Computed properties of LiCd2InTe2Se2 (Fmm2)

LiCd2InTe2Se2 was derived from LiCd2InTe4 (I-42m; itself a constructed crystal) by replacing 50% of the Te by Se in an ordered pattern.

Method
Our DFT code relaxed the cell in HSE06, with our DFT code's soft PAW datasets, plane waves to 420 eV, Gaussian smearing of 0.02 eV, and energies, forces and stresses corrected to twice the k-points along each axis by r2SCAN's change. A copy was also relaxed with r2SCAN (our DFT code) and the machine-learned potential PET-MAD-S 1.6+D3(BJ).

Computing times, on virtual CPUs of a shared AMD EPYC server
Method | k-points | One run
HSE06 (our DFT code) | 3×3×3 | 1.8 min on 1 CPU
r2SCAN (our DFT code) | 6×6×6 | 2.5 min on 1 CPU
LAK (VASP) | 6×6×6 | not given
DD-r2SCANH (VASP) | 3×3×3 | not given
PET-MAD-S 1.6+D3(BJ) | n/a | under 1 s on 1 CPU
One run is the wall time to compute the 8-atom cell from scratch, at fixed geometry with those k-points, plus any analysis of its bands, orbitals and charges, which differs between methods. One run of DD-r2SCANH (VASP) leaves out the run for its permittivity. Semilocal runs correct the energies, forces and stresses of HSE06 (our DFT code) for a coarse k-mesh, and a single run's time leaves them out.

Spin-orbit coupling is left out of the properties listed below, though the crystal holds Te. The HSE06 k-mesh is coarse, which can put its gap about 0.05 eV off.

Structure
The crystal is orthorhombic, Fmm2 (No. 42), with a = 8.866 Å, b = 8.962 Å, c = 12.403 Å. Its sites are Li 4a (0, 0, 0.0196); Cd 8b (1/4, 1/4, 0.2408); In 4a (0, 0, 0.5030); Se 8c (0, 0.255, 0.1192); Te 8d (0.261, 0, 0.3786).

Properties
Band gap (eV): HSE06 gives 1.85, r2SCAN gives 1.47
Formation energy (eV/atom): HSE06 gives −0.775, r2SCAN gives −0.780, PET-MAD-S 1.6+D3(BJ) gives −0.771
Volume per atom (Å³): HSE06 gives 30.80, r2SCAN gives 30.76, PET-MAD-S 1.6+D3(BJ) gives 30.01
Bulk modulus (GPa): PET-MAD-S 1.6+D3(BJ) gives 37
Harmonic-mean electron mass (m_e): r2SCAN gives 0.158

In HSE06 the gap is direct. Local-orbital optB88-vdW in the program CP2K disagrees on the band gap, giving 0.83 eV. N12 in the program VASP disagrees on the formation energy, giving −0.545 eV/atom.

Stability
At 0 K, HSE06 finds no imaginary vibration at the zone centre. Its HSE06 energy of mixing from LiCd2InTe4 and LiCd2InSe4 in the I-42m structure is +12 meV/atom.